Relaxed structures: In0.4375Al0.5625As/In0.3125Al0.125Ga0.5625Sb on AlAs0.25Sb0.75(110)

Each layer is strained to the substrate's lattice, and an alloy is one quasirandom cell.

Bulk In0.4375Al0.5625As, strained in its (110) plane (9 Al, 16 As and 7 In atoms), relaxed in r2SCAN+rVV10:
32
Lattice="8.5419 0 0 0 12.08 0 0 0 8.1088" pbc="T T T"
As 2.238 4.525 0.912
As 6.405 10.472 0.914
In 4.306 0.02 0.976
In 8.506 0.021 0.979
As 6.305 4.416 1.014
Al 4.305 5.964 0.978
In 8.51 5.954 0.977
As 2.137 10.587 1.017
As 4.272 7.365 3.048
As 4.385 1.532 3.142
As 8.428 1.558 3.13
In 2.151 3.016 3.088
Al 6.389 3.022 3.088
As 0.004 7.454 3.143
In 2.157 9.009 3.104
In 6.389 9.001 3.1
Al 4.298 0.043 5.102
Al 8.51 0.058 5.103
As 6.407 4.547 5.07
Al 4.299 5.973 5.097
Al 8.51 5.982 5.102
As 2.142 10.797 5.072
As 2.131 4.655 5.175
As 6.395 10.682 5.177
As 4.27 1.645 6.987
As 0 1.669 7.004
Al 2.153 3.044 7.048
As 8.431 7.568 6.987
In 2.154 9.01 7.037
Al 6.392 9.022 7.041
Al 6.389 3.03 7.05
As 4.385 7.479 7.079

A superlattice of the two layers (22 Al, 32 As, 18 Ga, 24 In and 32 Sb atoms), relaxed in r2SCAN:
128
Lattice="8.5419 0 0 0 12.08 0 0 0 34.2997" pbc="T T T"
As 2.141 10.502 0.939
As 6.4 10.431 0.965
In 4.303 11.993 1.045
In 8.507 11.995 1.033
As 6.301 4.39 1.052
As 2.232 4.556 1.057
Al 4.3 5.909 1.084
In 8.499 5.918 1.051
In 2.144 2.95 3.145
Al 6.389 2.956 3.103
As 4.278 7.328 3.116
In 2.15 8.943 3.063
In 6.394 8.936 3.132
As 4.377 1.481 3.168
As 8.43 1.498 3.152
As 8.54 7.404 3.215
As 2.14 10.737 5.046
Al 8.51 0.004 5.125
As 6.404 4.484 5.088
Al 4.298 5.913 5.142
Al 4.295 12.068 5.128
As 2.13 4.598 5.222
Al 8.509 5.921 5.157
As 6.394 10.632 5.2
As 0 1.609 7.03
As 4.267 1.58 7.028
As 8.427 7.512 7.035
In 2.151 8.958 7.033
Al 2.152 2.985 7.084
Al 6.387 2.968 7.067
As 4.384 7.427 7.11
Al 6.389 8.968 7.066
As 2.237 4.472 9.048
As 6.301 4.361 9.132
Al 4.302 5.909 9.112
In 8.509 5.9 9.136
As 6.402 10.415 9.051
As 2.134 10.525 9.137
In 4.303 12.041 9.136
In 8.504 12.04 9.111
In 2.149 2.95 11.209
Al 6.384 2.958 11.196
As 4.27 7.312 11.178
In 6.388 8.945 11.238
In 2.154 8.955 11.238
As 4.382 1.47 11.314
As 8.424 1.5 11.26
As 0.002 7.394 11.312
As 6.397 4.481 13.164
Al 4.296 5.903 13.212
As 2.135 10.749 13.21
Al 8.512 12.078 13.232
As 2.14 4.585 13.29
Al 8.511 5.903 13.261
As 6.401 10.636 13.312
Al 4.295 12.061 13.287
As 0.002 1.623 15.113
Al 6.393 2.949 15.118
Al 2.15 2.962 15.145
As 4.371 7.478 15.128
As 8.433 7.508 15.145
Al 6.388 8.947 15.136
As 4.271 1.551 15.225
In 2.144 8.954 15.164
Ga 4.295 0.076 17.234
Sb 2.136 4.64 17.215
Sb 6.412 4.582 17.239
Ga 4.301 6.154 17.238
Al 8.517 6.184 17.21
In 8.522 0.099 17.268
Sb 6.319 10.499 17.296
Sb 2.229 10.575 17.425
Sb 8.528 7.683 19.42
In 2.19 3.12 19.543
Sb 4.293 7.563 19.544
Sb 4.285 1.34 19.554
In 6.364 3.13 19.619
Ga 6.37 9.163 19.57
Sb 0 1.466 19.691
Al 2.173 9.148 19.652
Sb 2.242 4.679 21.813
Ga 4.304 6.22 21.839
In 8.517 6.22 21.795
Sb 6.403 10.537 21.846
Ga 4.288 12.076 21.84
Ga 8.523 -0.001 21.866
Sb 2.137 10.575 21.916
Sb 6.307 4.592 21.967
Sb 8.456 1.55 24
Sb 4.348 1.437 24.079
In 2.171 3.124 24.087
Ga 6.361 3.091 24.122
Sb 4.272 7.603 24.094
Ga 2.168 9.146 24.138
Ga 6.377 9.142 24.108
Sb 0.002 7.697 24.15
Ga 4.294 0.014 26.299
Sb 6.4 4.607 26.296
Ga 4.3 6.177 26.349
Al 8.515 6.181 26.311
In 8.534 0.062 26.351
Sb 2.142 4.707 26.367
Sb 2.231 10.535 26.365
Sb 6.325 10.509 26.361
Sb 8.523 7.686 28.488
Sb 4.283 1.348 28.561
In 2.186 3.114 28.643
Sb 4.298 7.569 28.64
Al 2.173 9.14 28.635
Ga 6.373 9.148 28.625
Sb 0.001 1.462 28.748
In 6.366 3.132 28.682
In 8.518 6.231 30.847
Ga 4.285 12.065 30.816
Sb 2.238 4.686 30.909
Ga 4.306 6.228 30.931
Sb 6.403 10.531 30.898
Sb 2.141 10.552 30.927
Ga 8.528 12.076 30.921
Sb 6.316 4.594 31.052
Sb 4.353 1.445 33.014
Sb 8.451 1.537 33.064
In 2.173 3.117 33.182
Ga 6.355 3.097 33.229
Sb 4.278 7.553 33.219
Sb 0.002 7.702 33.192
Ga 6.369 9.143 33.181
Ga 2.18 9.153 33.197
